Relaxed structures: P63/mmc Hf(10-11) on F-43m BeTe(110)

5 cells of Hf(10-11) on 4 of BeTe(110), with [1-543] along [1-1-1]; the film is strained by +0.3% and −1.5% in the plane and +0.4% along its normal. The learned potential PET-MAD placed the film on the substrate, for up to three pairs of terminations. DFT then relaxed up to 6 Å on each side of the interface, with the rest of the substrate held and the rest of the film rigid, and the same atoms of each slab alone.

The interface (Be40Hf50Te40), relaxed in r2SCAN+rVV10:
130
Lattice="7.983 5.6448 0 -7.983 5.6448 0 0 0 44.8" pbc="T T F"
Te 0.005 1.301 7.3
Te -3.986 6.946 7.3
Te 0.005 6.946 7.3
Te 3.997 6.946 7.3
Be -1.99 2.413 7.941
Be 2.001 2.413 7.941
Be -1.991 8.058 7.941
Be 2.001 8.058 7.941
Be 0.002 0.013 9.381
Be -3.989 5.658 9.381
Be 0.002 5.658 9.381
Be 3.994 5.658 9.381
Te -5.985 4.237 9.464
Te -1.993 4.237 9.464
Te 1.998 4.237 9.464
Te 5.99 4.237 9.464
Te 0.002 1.399 11.428
Te -3.99 7.044 11.428
Te 0.002 7.044 11.428
Te 3.993 7.044 11.428
Be -1.994 2.812 11.454
Be 1.998 2.812 11.454
Be -1.994 8.457 11.454
Be 1.998 8.457 11.454
Be 0 0 13.425
Te -5.987 4.234 13.425
Te -1.996 4.234 13.425
Te 1.996 4.234 13.425
Te 5.987 4.234 13.425
Be -3.992 5.645 13.425
Be 0 5.645 13.425
Be 3.991 5.645 13.425
Te 0 1.411 15.42
Be -1.996 2.822 15.42
Be 1.996 2.822 15.42
Te -3.992 7.056 15.42
Te 0 7.056 15.42
Te 3.991 7.056 15.42
Be -1.996 8.467 15.42
Be 1.996 8.467 15.42
Be 0 0 17.416
Te -5.987 4.234 17.416
Te -1.996 4.234 17.416
Te 1.996 4.234 17.416
Te 5.987 4.234 17.416
Be -3.992 5.645 17.416
Be 0 5.645 17.416
Be 3.991 5.645 17.416
Te 0 1.411 19.412
Be -1.996 2.822 19.412
Be 1.996 2.822 19.412
Te -3.992 7.056 19.412
Te 0 7.056 19.412
Te 3.991 7.056 19.412
Be -1.996 8.467 19.412
Be 1.996 8.467 19.412
Te -1.979 4.235 21.409
Te 2 4.247 21.369
Te 5.983 4.247 21.368
Be -3.992 5.586 21.35
Be 0.018 5.653 21.417
Be 3.991 5.672 21.435
Be 7.966 5.653 21.417
Te 1.98 9.879 21.409
Be 1.979 2.74 23.25
Be -1.979 8.385 23.248
Te -3.992 7.032 23.281
Te -0.046 1.398 23.445
Be -2.008 2.848 23.401
Te 0.047 7.045 23.444
Be 2.011 8.492 23.401
Te 3.993 7.09 23.464
Te 2.054 4.109 25.216
Te -2.056 9.753 25.214
Te -5.921 4.214 25.548
Te -2.05 4.223 25.545
Be 3.992 5.712 25.525
Be -3.995 6.111 25.469
Be -0.341 0.257 25.627
Be 0.328 5.897 25.624
Hf 3.995 7.851 27.445
Hf 2.398 2.211 27.559
Hf -0.838 2.259 27.566
Hf -2.392 7.855 27.558
Hf 0.844 7.902 27.566
Hf 2.351 5.37 27.814
Hf 5.64 5.37 27.813
Hf -3.986 5.251 27.891
Hf -7.202 5.385 28.017
Hf -0.772 5.384 28.02
Hf 0.835 3.462 29.899
Hf 3.996 3.513 29.868
Hf -0.826 9.108 29.897
Hf -2.387 3.467 29.966
Hf 2.395 9.112 29.965
Hf 3.996 6.54 30.306
Hf -0.793 0.889 30.356
Hf 0.801 6.535 30.358
Hf -5.541 6.558 30.376
Hf -2.432 6.559 30.376
Hf -3.987 4.778 32.373
Hf -0.794 4.778 32.373
Hf 2.399 4.778 32.373
Hf 5.592 4.778 32.373
Hf 0.802 10.422 32.373
Hf -2.391 2.173 32.777
Hf 0.803 2.173 32.777
Hf -3.987 7.818 32.777
Hf -0.794 7.818 32.777
Hf 2.399 7.818 32.777
Hf -5.585 6.044 34.793
Hf -2.392 6.044 34.793
Hf 0.801 6.044 34.793
Hf 3.995 6.044 34.793
Hf 7.188 6.044 34.793
Hf -3.978 3.444 35.273
Hf -0.785 3.444 35.273
Hf 2.408 3.444 35.273
Hf -2.382 9.089 35.273
Hf 0.811 9.089 35.273
Hf 0.807 1.579 37.162
Hf -3.983 7.224 37.162
Hf -0.79 7.224 37.162
Hf 2.404 7.224 37.162
Hf 5.597 7.224 37.162
Hf -5.578 4.679 37.536
Hf -2.384 4.679 37.536
Hf 0.809 4.679 37.536
Hf 4.002 4.679 37.536
Hf -0.788 10.324 37.536

The strained slab of P63/mmc Hf(10-11) alone (Hf50), relaxed in r2SCAN+rVV10:
50
Lattice="7.983 5.6448 0 -7.983 5.6448 0 0 0 23.04" pbc="T T F"
Hf -0.788 2.164 6.534
Hf 2.405 2.164 6.534
Hf -2.384 7.809 6.534
Hf 0.809 7.809 6.534
Hf 4.002 7.809 6.534
Hf -7.174 5.259 6.936
Hf -3.981 5.259 6.936
Hf -0.788 5.259 6.936
Hf 2.405 5.259 6.936
Hf 5.599 5.259 6.936
Hf -2.385 3.412 8.864
Hf 0.809 3.412 8.864
Hf 4.002 3.412 8.864
Hf -0.788 9.056 8.864
Hf 2.405 9.056 8.864
Hf -0.788 0.826 9.281
Hf -5.578 6.471 9.281
Hf -2.384 6.471 9.281
Hf 0.809 6.471 9.281
Hf 4.002 6.471 9.281
Hf -3.981 4.753 11.319
Hf -0.788 4.753 11.319
Hf 2.405 4.753 11.319
Hf 5.598 4.753 11.319
Hf 0.809 10.398 11.319
Hf -2.385 2.148 11.724
Hf 0.809 2.148 11.724
Hf -3.981 7.793 11.724
Hf -0.788 7.793 11.724
Hf 2.405 7.793 11.724
Hf -5.579 6.019 13.74
Hf -2.386 6.019 13.74
Hf 0.808 6.019 13.74
Hf 4.001 6.019 13.74
Hf 7.194 6.019 13.74
Hf -3.972 3.42 14.22
Hf -0.779 3.42 14.22
Hf 2.414 3.42 14.22
Hf -2.376 9.064 14.22
Hf 0.817 9.064 14.22
Hf 0.813 1.554 16.109
Hf -3.977 7.199 16.109
Hf -0.783 7.199 16.109
Hf 2.41 7.199 16.109
Hf 5.603 7.199 16.109
Hf -5.572 4.655 16.483
Hf -2.378 4.655 16.483
Hf 0.815 4.655 16.483
Hf 4.008 4.655 16.483
Hf -0.782 10.3 16.483
